Relaxed surfaces of LaIr3B2 (P6/mmm)

Miller indices refer to the conventional cell with roughly a = 5.5 Å, c = 3.1 Å. A slab's termination, or an adsorbate's site, needn't be the most stable one. Unless it was free, the lattice is the bulk crystal's, which may come from another functional.

A (0001) slab (20 B, 30 Ir and 10 La atoms), relaxed in r2SCAN with the first 30 atoms held:
60
Lattice="5.5667 0 0 0 9.6417 0 0 0 31.1597" pbc="T T F"
La 0 0 12.476
B 2.783 1.607 12.476
B 0 3.214 12.476
La 2.783 4.821 12.476
B 0 6.428 12.476
B 2.783 8.035 12.476
Ir 2.783 0 14.028
Ir 1.392 2.41 14.028
Ir 4.175 2.41 14.028
Ir 0 4.821 14.028
Ir 1.392 7.231 14.028
Ir 4.175 7.231 14.028
La 0 0 15.58
B 2.783 1.607 15.58
B 0 3.214 15.58
La 2.783 4.821 15.58
B 0 6.428 15.58
B 2.783 8.035 15.58
Ir 2.783 0 17.132
Ir 1.392 2.41 17.132
Ir 4.175 2.41 17.132
Ir 0 4.821 17.132
Ir 1.392 7.231 17.132
Ir 4.175 7.231 17.132
La 0 0 18.684
B 2.783 1.607 18.684
B 0 3.214 18.684
La 2.783 4.821 18.684
B 0 6.428 18.684
B 2.783 8.035 18.684
Ir 1.392 2.41 8.231
Ir 1.392 7.231 8.252
Ir 4.175 7.231 8.254
La 5.528 0.056 8.934
La 2.822 4.765 8.934
B 0.008 6.285 9.412
B 2.775 8.178 9.412
B 2.72 1.632 9.532
B 0.064 3.189 9.532
Ir 4.175 2.41 10.893
Ir 0.01 4.824 10.922
Ir 2.773 9.639 10.922
Ir 1.392 2.41 11.094
Ir 1.392 7.231 11.051
Ir 4.175 7.231 11.054
Ir 4.175 2.41 20.08
Ir 0.006 4.827 20.085
Ir 2.777 9.635 20.085
Ir 1.392 2.41 20.205
Ir 1.392 7.231 20.232
Ir 4.175 7.231 20.225
B 2.664 1.738 21.725
B 0.12 3.083 21.725
B 5.55 6.406 21.664
B 2.8 8.057 21.664
La 2.641 5.04 22.322
La 0.142 9.423 22.322
Ir 2.865 0.031 22.859
Ir 4.175 2.41 22.881
Ir 5.485 4.789 22.859

A (11-22) slab (16 B, 24 Ir and 8 La atoms), relaxed in r2SCAN:
48
Lattice="6.3736 0 0 0 9.6417 0 0 0 26.4839" pbc="T T F"
La 6.222 9.602 8.223
Ir 4.687 2.355 8.271
B 0.192 3.114 8.603
B 0.407 6.461 8.749
Ir 3.267 9.637 8.818
La 3.912 4.961 9.229
Ir 2.042 2.425 9.274
Ir 2.086 7.353 9.404
Ir 0.789 4.827 9.85
B 4.112 7.999 9.778
B 3.991 1.542 9.995
Ir 5.925 7.264 10.525
Ir 6.006 2.419 10.676
B 1.636 3.165 11.193
La 1.516 0.039 11.251
B 1.6 6.433 11.253
Ir 4.795 9.636 11.356
Ir 3.544 2.408 11.945
Ir 3.531 7.237 11.904
La 5.408 4.835 12.433
Ir 2.276 4.802 12.469
B 5.477 1.592 12.614
B 5.502 8.011 12.568
Ir 1.051 7.234 13.222
Ir 1.053 2.414 13.262
B 2.975 3.191 13.916
B 3 6.413 13.87
Ir 6.202 9.623 14.015
La 3.07 0.014 14.051
Ir 4.934 7.229 14.539
Ir 4.946 2.416 14.58
Ir 3.682 4.815 15.128
B 0.504 1.612 15.231
La 0.587 4.86 15.233
B 0.468 7.986 15.291
Ir 2.472 7.24 15.808
Ir 2.553 2.443 15.959
B 4.486 6.363 16.489
Ir 1.315 0.006 16.634
B 4.365 3.178 16.706
Ir 0.018 2.532 17.08
Ir 0.062 7.246 17.21
La 4.565 0.14 17.255
B 1.697 1.64 17.735
Ir 5.211 4.817 17.666
B 1.912 7.935 17.881
Ir 3.791 7.176 18.213
La 2.255 4.781 18.261
